Relaxed structures: ScPdP

Films of ScPdP were cut with (001) or (010) faces. Each has the bulk's composition, and bare surfaces. Indices refer to the conventional cell of the ordered crystal (Pnma). The in-plane lattice was held at the bulk's, and all atoms relaxed.

The (010) surface of ScPdP (Pnma), 7.6 Å film, relaxed in r2SCAN:
24
Lattice="7.5128 0 0 0 6.5839 0 0 0 18.7058" pbc="T T F"
P 4.666 1.671 6.434
P 6.603 4.963 6.434
Pd 7.074 2.428 6.612
Pd 4.196 5.72 6.612
Sc 2.473 2.992 6.675
Sc 1.283 6.284 6.675
Sc 6.111 0.217 8.319
P 0.913 1.603 8.342
Sc 5.158 3.509 8.319
P 2.844 4.895 8.342
Pd 3.284 1.038 8.503
Pd 0.472 4.33 8.503
Pd 7.04 2.254 10.203
Pd 4.229 5.546 10.203
P 4.669 1.689 10.363
Sc 2.355 3.075 10.387
P 6.6 4.981 10.363
Sc 1.402 6.367 10.387
Sc 6.23 0.3 12.031
Sc 5.039 3.592 12.031
Pd 3.317 0.864 12.094
Pd 0.439 4.156 12.094
P 0.909 1.621 12.272
P 2.847 4.913 12.272

The (010) surface of ScPdP (Pnma), 7.6 Å film, relaxed in PBEsol:
24
Lattice="7.448 0 0 0 6.4873 0 0 0 18.7058" pbc="T T F"
P 4.64 1.623 6.444
P 6.532 4.866 6.444
Pd 6.989 2.378 6.618
Pd 4.183 5.622 6.618
Sc 2.465 2.969 6.666
Sc 1.259 6.213 6.666
Sc 6.078 0.198 8.344
Sc 5.094 3.442 8.344
P 0.914 1.616 8.356
P 2.81 4.86 8.356
Pd 3.26 1.007 8.487
Pd 0.464 4.251 8.487
Pd 6.984 2.236 10.219
Pd 4.188 5.48 10.219
P 4.638 1.628 10.35
P 6.534 4.871 10.35
Sc 2.354 3.046 10.361
Sc 1.37 6.289 10.361
Sc 6.189 0.275 12.04
Sc 4.983 3.518 12.04
Pd 3.265 0.866 12.088
Pd 0.459 4.109 12.088
P 0.916 1.621 12.262
P 2.808 4.865 12.262
